Relaxed structures: Sr3SiO

In Sr3SiO, every Sr atom was replaced by Ca or Ba. Each began in the structure of Sr3SiO, and the atoms and the lattice relaxed within its symmetry.

Ca3SiO (Imma), relaxed in PBEsol (VASP):
{"group": "Imma", "cell": {"a": 6.592, "b": 9.322, "c": 6.615}, "sites": [["Ca", "4e", 0, 0.25, 0.0364], ["Ca", "8g", 0.25, 0.0185, 0.75], ["O", "4a", 0, 0, 0], ["Si", "4e", 0, 0.25, 0.5007]]}

Ca3SiO (Imma), relaxed in LDA (Quantum ESPRESSO):
{"group": "Imma", "cell": {"a": 6.499, "b": 9.186, "c": 6.515}, "sites": [["Ca", "4e", 0, 0.25, 0.0305], ["Ca", "8g", 0.25, 0.0154, 0.75], ["O", "4a", 0, 0, 0], ["Si", "4e", 0, 0.25, 0.5005]]}

Ba3SiO (Imma), relaxed in LDA (Quantum ESPRESSO):
{"group": "Imma", "cell": {"a": 7.403, "b": 10.512, "c": 7.417}, "sites": [["Ba", "4e", 0, 0.25, 0.0809], ["Ba", "8g", 0.25, 0.0416, 0.75], ["O", "4a", 0, 0, 0], ["Si", "4e", 0, 0.25, 0.5121]]}

Ca3SiO (Imma), held on the lattice of Sr3SiO, relaxed in PBEsol (VASP):
{"group": "Imma", "cell": {"a": 7.05, "b": 9.99, "c": 7.091}, "sites": [["Ca", "4e", 0, 0.25, 0.0567], ["Ca", "8g", 0.25, 0.03, 0.75], ["O", "4a", 0, 0, 0], ["Si", "4e", 0, 0.25, 0.5047]]}

Ca3SiO (Imma), held on the lattice of Sr3SiO, relaxed in LDA (Quantum ESPRESSO):
{"group": "Imma", "cell": {"a": 6.951, "b": 9.845, "c": 6.993}, "sites": [["Ca", "4e", 0, 0.25, 0.0518], ["Ca", "8g", 0.25, 0.0272, 0.75], ["O", "4a", 0, 0, 0], ["Si", "4e", 0, 0.25, 0.5037]]}

Ca3SiO (Imma), held on the lattice of Sr3SiO, relaxed in r2SCAN (VASP):
{"group": "Imma", "cell": {"a": 7.116, "b": 10.092, "c": 7.157}, "sites": [["Ca", "4e", 0, 0.25, 0.0595], ["Ca", "8g", 0.25, 0.0316, 0.75], ["O", "4a", 0, 0, 0], ["Si", "4e", 0, 0.25, 0.5053]]}
